Relaxed surfaces of CuInHgTe3 (C2221)

Miller indices refer to the conventional cell with roughly a = 18.9 Å, b = 6.3 Å, c = 6.3 Å. A slab's termination, or an adsorbate's site, needn't be the most stable one. Unless it was free, the lattice is the bulk crystal's, which may come from another functional.

A (100) slab (4 Cu, 4 Hg, 4 In and 12 Te atoms), relaxed in r2SCAN+rVV10:
24
Lattice="6.2811 0 0 0 6.2916 0 0 0 33.3217" pbc="T T F"
Hg 0 0 8.513
Te 4.505 1.913 8.776
Te 1.776 4.378 8.776
Cu 0 3.146 10.281
In 3.141 0 10.411
Te 1.327 1.581 11.896
Te 4.954 4.71 11.896
Cu 0 0 13.417
In 3.141 3.146 13.416
Te 4.783 1.435 14.932
Te 1.498 4.857 14.932
Hg 0 3.146 16.576
Hg 3.141 0 16.746
Te 1.643 1.711 18.39
Te 4.639 4.581 18.39
In 0 0 19.905
Cu 3.141 3.146 19.905
Te 4.467 1.565 21.425
Te 1.814 4.727 21.425
In 0 3.146 22.911
Cu 3.141 0 23.04
Te 1.365 1.232 24.546
Te 4.916 5.059 24.546
Hg 3.141 3.146 24.809

A (100) slab (4 Cu, 4 Hg, 4 In and 12 Te atoms), relaxed in r2SCAN+rVV10 with the first 12 atoms held:
24
Lattice="6.2811 0 0 0 6.2916 0 0 0 31.6923" pbc="T T F"
Te 4.522 1.573 11.965
Te 1.759 4.719 11.965
Cu 3.141 0 13.453
In 0 3.146 13.522
Te 1.677 1.441 14.999
Te 4.604 4.851 14.999
Hg 3.141 3.146 16.694
Hg 0 0 16.759
Te 4.818 1.705 18.455
Te 1.463 4.587 18.455
In 3.141 0 19.931
Cu 0 3.146 20
Hg 0 3.146 5.49
Hg 3.141 0 8.511
Te 1.386 1.923 8.848
Te 4.896 4.369 8.848
In 0 0 10.438
Cu 3.141 3.146 10.391
Te 1.312 1.608 21.484
Te 4.969 4.684 21.484
Cu 0 0 23.046
In 3.141 3.146 23.024
Te 4.243 0.914 24.504
Te 2.038 5.377 24.504

A (310) slab (6 Cu, 6 Hg, 6 In and 18 Te atoms), relaxed in r2SCAN+rVV10:
36
Lattice="6.2916 0 0 0 13.3966 0 0 0 25.7713" pbc="T T F"
Te 1.474 3.173 6.882
Te 1.77 7.819 7.181
Te 1.58 12.367 7.18
Cu 0.413 1.111 7.834
Hg 0.33 5.48 7.814
In 0.402 10.008 8.053
Hg 2.886 3.395 9.231
Te 4.772 1.244 9.426
Cu 2.957 7.889 9.458
In 3.129 12.403 9.543
Te 4.483 5.786 9.572
Te 4.538 9.932 9.784
Te 1.478 7.97 11.587
Cu 6.222 10.019 11.743
Te 1.356 12.176 11.733
In 6.172 5.628 11.825
Hg 6.254 1.255 11.851
Te 1.685 3.466 11.85
In 3.026 7.913 13.946
Te 4.831 10.075 13.921
Hg 3.108 12.286 13.92
Te 4.502 1.365 14.039
Cu 3.076 3.522 14.028
Te 4.623 5.571 14.184
Te 1.392 3.609 15.987
In 6.275 1.138 16.229
Te 1.338 7.755 16.199
Cu 6.103 5.652 16.313
Te 1.626 12.297 16.346
Hg 6.031 10.146 16.54
In 3.547 3.533 17.719
Cu 3.559 12.43 17.938
Hg 3.476 8.06 17.957
Te 4.726 1.174 18.591
Te 4.915 5.722 18.59
Te 4.62 10.368 18.889

A (011) slab (10 Cu, 10 Hg, 10 In and 30 Te atoms), relaxed in r2SCAN+rVV10:
60
Lattice="8.8903 0 0 0 19.0474 0 0 0 23.5685" pbc="T T F"
Te 2.381 3.044 7.046
Te 6.529 3.029 7.07
Te 2.007 9.59 7.096
Te 6.692 16.159 7.137
Te 6.741 9.529 7.223
Te 2.236 15.972 7.226
In 0.024 1.898 7.892
Cu 4.436 1.89 7.916
Cu 8.879 8.38 7.948
Hg 4.607 14.635 7.943
In 4.287 8.405 7.958
Hg 8.751 14.627 7.967
Hg 6.665 4.546 9.423
Hg 2.241 4.597 9.39
Te 8.879 6.338 9.401
Cu 2.285 10.728 9.37
Cu 6.673 17.358 9.399
Te 4.301 12.404 9.543
Te 4.627 18.962 9.46
In 6.756 11.007 9.61
Te 0.282 12.434 9.571
In 2.268 17.421 9.602
Te 4.455 6.323 9.765
Te 8.74 18.902 9.76
Te 2.353 9.415 11.612
Te 6.662 15.919 11.557
Cu 0.015 1.443 11.784
In 4.46 1.486 11.784
Te 2.083 2.99 11.757
Te 6.837 2.99 11.811
In 0.015 7.801 11.784
Cu 4.46 7.922 11.784
Hg 4.46 14.142 11.784
Hg 0.015 14.213 11.784
Te 6.567 9.415 11.957
Te 2.258 15.919 12.012
Te 4.465 6.323 13.804
Te 0.18 18.902 13.809
In 2.164 11.007 13.958
Te 4.619 12.404 14.026
Te 8.637 12.434 13.997
In 6.652 17.421 13.967
Hg 2.255 4.546 14.145
Te 4.293 18.962 14.108
Hg 6.679 4.597 14.178
Te 0.041 6.338 14.167
Cu 6.635 10.728 14.198
Cu 2.247 17.358 14.169
Cu 0.04 8.38 15.621
In 4.632 8.405 15.611
Hg 0.169 14.627 15.602
Hg 4.313 14.635 15.625
In 0.006 1.898 15.676
Cu 4.484 1.89 15.653
Te 2.179 9.529 16.346
Te 6.684 15.972 16.342
Te 2.228 16.159 16.431
Te 2.391 3.029 16.499
Te 6.539 3.044 16.522
Te 6.913 9.59 16.472

A (510) slab (8 Cu, 8 Hg, 8 In and 24 Te atoms), relaxed in r2SCAN+rVV10 with the first 22 atoms held:
48
Lattice="6.2916 0 0 0 18.3652 0 0 0 28.9414" pbc="T T F"
In 0 6.385 11.511
Te 1.573 8.696 11.93
Hg 3.146 17.7 12
Cu 0 10.65 12.486
Te 4.587 1.683 12.635
Te 1.441 12.702 13.049
Cu 3.146 3.735 13.198
Hg 0 15.049 13.684
Te 4.719 5.688 13.754
In 3.146 8 14.173
Te 1.705 17.179 14.375
Te 4.851 10.2 14.566
In 0 1.014 14.768
Te 1.573 3.326 15.187
Hg 3.146 12.33 15.257
Cu 0 5.279 15.744
Te 4.587 14.677 15.893
Te 1.441 7.331 16.306
Cu 3.146 16.73 16.455
Hg 0 9.679 16.942
Te 4.719 0.318 17.011
In 3.146 2.629 17.431
Te 1.977 9.735 7.641
Hg 0.016 8.068 8.29
Te 1.768 14.118 8.666
In 0.526 11.692 8.979
Te 4.376 6.664 9.394
Te 1.741 18.204 9.616
Cu 3.139 8.9 9.87
Cu 0.625 16.005 9.867
Te 4.647 10.968 10.524
Hg 0.535 1.923 10.923
Te 1.865 4.363 10.982
In 3.236 13.426 10.998
Te 4.918 15.614 11.323
Te 1.772 11.765 17.619
In 0.091 13.953 17.943
Te 5.011 4.651 17.959
Hg 3.681 7.091 18.018
Te 1.501 16.411 18.417
Cu 6.284 0.114 19.071
Cu 3.771 11.374 19.075
Te 4.887 9.175 19.325
Te 1.231 2.35 19.548
In 3.672 15.688 19.962
Te 4.914 13.261 20.275
Hg 3.162 0.946 20.651
Te 5.122 17.644 21.3
